Relaxed surfaces of LiSr2Ge3 (Fddd)

Miller indices refer to the conventional cell with roughly a = 8.7 Å, b = 15.1 Å, c = 18.4 Å. A slab's termination, or an adsorbate's site, needn't be the most stable one. Unless it was free, the lattice is the bulk crystal's, which may come from another functional.

A (011) slab (24 Ge, 8 Li and 16 Sr atoms), relaxed in r2SCAN+rVV10:
48
Lattice="8.6342 0 0 0 11.8135 0 0 0 25.0693" pbc="T T F"
Li 3.239 0.313 7.518
Li 1.078 6.22 7.518
Ge 7.534 0.075 7.702
Ge 5.417 5.982 7.702
Sr 7.408 3.408 8.329
Sr 5.544 9.315 8.329
Sr 3.399 3.52 8.377
Sr 0.918 9.427 8.377
Ge 1.022 0.939 8.601
Ge 5.421 0.89 8.647
Ge 3.295 6.846 8.601
Ge 7.531 6.797 8.647
Ge 1.081 2.63 10.467
Ge 3.236 8.537 10.467
Ge 5.393 2.417 10.688
Ge 7.558 8.324 10.688
Sr 1.087 5.86 10.992
Sr 3.23 11.767 10.992
Sr 7.568 0.017 11.093
Sr 5.383 5.924 11.093
Ge 7.564 3.291 11.589
Ge 5.388 9.198 11.589
Li 3.238 3.245 11.652
Li 1.079 9.152 11.652
Li 7.555 4.952 13.417
Li 5.396 10.859 13.417
Ge 3.246 4.906 13.48
Ge 1.071 10.813 13.48
Sr 1.066 2.273 13.976
Sr 3.251 8.18 13.976
Sr 5.404 2.337 14.077
Sr 7.547 8.244 14.077
Ge 1.076 5.78 14.381
Ge 3.241 11.687 14.381
Ge 5.399 5.567 14.603
Ge 7.553 11.474 14.603
Ge 3.213 1.401 16.422
Ge 1.104 7.307 16.422
Ge 7.612 1.351 16.468
Ge 5.339 7.258 16.468
Sr 7.716 4.677 16.692
Sr 3.091 4.789 16.74
Sr 5.235 10.584 16.692
Sr 1.226 10.696 16.74
Ge 1.1 2.215 17.367
Ge 3.217 8.122 17.367
Li 5.395 1.977 17.552
Li 7.557 7.884 17.552

A (113) slab (36 Ge, 12 Li and 24 Sr atoms), relaxed in r2SCAN+rVV10:
72
Lattice="8.6538 0 0 -2.1927 14.4672 0 0 0 29.4777" pbc="T T F"
Sr 6.478 6.172 7.866
Ge 6.458 9.329 7.971
Li 2.13 6.878 8.272
Ge 4.324 8.366 8.68
Li 2.155 0.396 8.827
Ge -0.05 8.373 8.779
Sr -0.119 11.523 8.943
Sr 4.412 11.644 8.967
Ge 6.497 0.602 9.096
Ge 2.17 13.988 9.706
Ge 6.441 14.039 9.829
Ge 0.004 6.257 10.144
Sr -0.137 2.87 10.164
Sr 4.448 2.876 10.176
Ge 4.299 6.313 10.182
Li 2.152 5.222 10.802
Ge 6.474 5.239 10.937
Sr 2.159 8.756 11.133
Sr 6.458 8.633 11.236
Ge 2.138 12.054 11.307
Ge 6.478 12.113 11.435
Li -0.021 11.104 12.204
Ge 4.304 11.154 12.23
Sr 2.163 0.067 12.367
Sr 4.28 14.412 12.365
Ge 2.149 3.349 12.532
Li 6.486 3.437 12.708
Ge 0.004 2.422 13.403
Ge 4.306 2.46 13.449
Sr 4.279 5.793 13.488
Sr 0.024 5.828 13.558
Ge -0.013 9.169 13.804
Li 4.309 9.16 13.752
Ge 2.138 8.171 14.52
Ge 6.492 8.189 14.552
Sr 2.157 11.551 14.725
Sr 6.458 11.578 14.753
Ge 4.316 0.472 14.925
Ge 0.016 0.49 14.957
Ge -0.026 13.96 15.673
Li 4.305 13.968 15.725
Sr 2.13 2.834 15.919
Sr 6.528 2.869 15.99
Ge 6.502 6.201 16.028
Ge 2.15 6.24 16.075
Li 4.321 5.224 16.77
Ge 0.004 5.312 16.945
Sr -0.01 8.594 17.11
Sr 4.335 8.717 17.112
Ge 4.311 11.974 17.248
Li -0.018 12.025 17.274
Ge 2.137 11.016 18.043
Sr 4.349 0.028 18.242
Ge 6.477 11.075 18.171
Sr 6.456 14.372 18.345
Ge 4.334 3.422 18.54
Li 0.002 3.439 18.676
Ge 6.508 2.348 19.295
Ge 2.149 2.404 19.334
Sr 2.291 5.791 19.314
Sr 6.359 5.785 19.301
Ge 2.174 9.089 19.649
Ge 6.444 9.141 19.772
Ge 4.31 8.059 20.382
Sr 4.202 11.484 20.511
Sr 0.08 11.605 20.534
Ge 2.204 0.288 20.699
Li -0.001 8.265 20.651
Ge 6.483 0.296 20.798
Li 0.024 1.783 21.206
Ge 2.157 13.8 21.507
Sr 4.33 2.489 21.612

A (001) slab (24 Ge, 8 Li and 16 Sr atoms), relaxed in r2SCAN+rVV10 with the first 28 atoms held:
48
Lattice="8.6342 0 0 4.3171 7.5 0 0 0 33.6208" pbc="T T F"
Sr 3.238 1.875 12.153
Sr 7.555 1.875 12.187
Sr 9.714 5.625 12.23
Sr 5.396 5.625 12.264
Ge 7.539 4.379 14.443
Ge 11.888 6.871 14.443
Ge 1.079 0.621 14.49
Li 5.396 0.632 14.49
Ge 5.396 3.129 14.49
Li 9.714 3.118 14.49
Ge 3.254 4.379 14.538
Ge 7.539 6.871 14.538
Sr 5.396 5.625 16.717
Sr 3.238 1.875 16.793
Sr 7.555 1.875 16.827
Sr 9.714 5.625 16.751
Ge 5.413 0.629 19.006
Ge 9.697 3.121 19.006
Ge 1.063 0.629 19.102
Ge 5.413 3.121 19.102
Li 3.238 4.383 19.054
Ge 7.555 4.371 19.054
Li 7.555 6.868 19.054
Ge 11.872 6.879 19.054
Sr 3.238 1.875 21.315
Sr 7.555 1.875 21.281
Sr 5.396 5.625 21.357
Sr 9.714 5.625 21.391
Sr 3.238 1.875 8.126
Li 7.561 4.37 9.438
Li 11.866 6.88 9.438
Ge 1.106 0.61 10.104
Ge 5.38 0.632 10.096
Ge 5.369 3.14 10.104
Ge 9.73 3.118 10.096
Ge 3.26 4.366 10.079
Ge 7.533 6.884 10.079
Ge 3.218 4.408 23.612
Ge 7.534 4.354 23.585
Ge 7.574 6.842 23.612
Ge 11.893 6.896 23.585
Ge 5.398 0.599 23.679
Li 1.182 0.683 23.721
Li 5.293 3.067 23.721
Ge 9.712 3.151 23.679
Sr 9.714 5.625 25.686
Sr 7.555 1.875 25.762
Sr 5.396 5.625 25.772
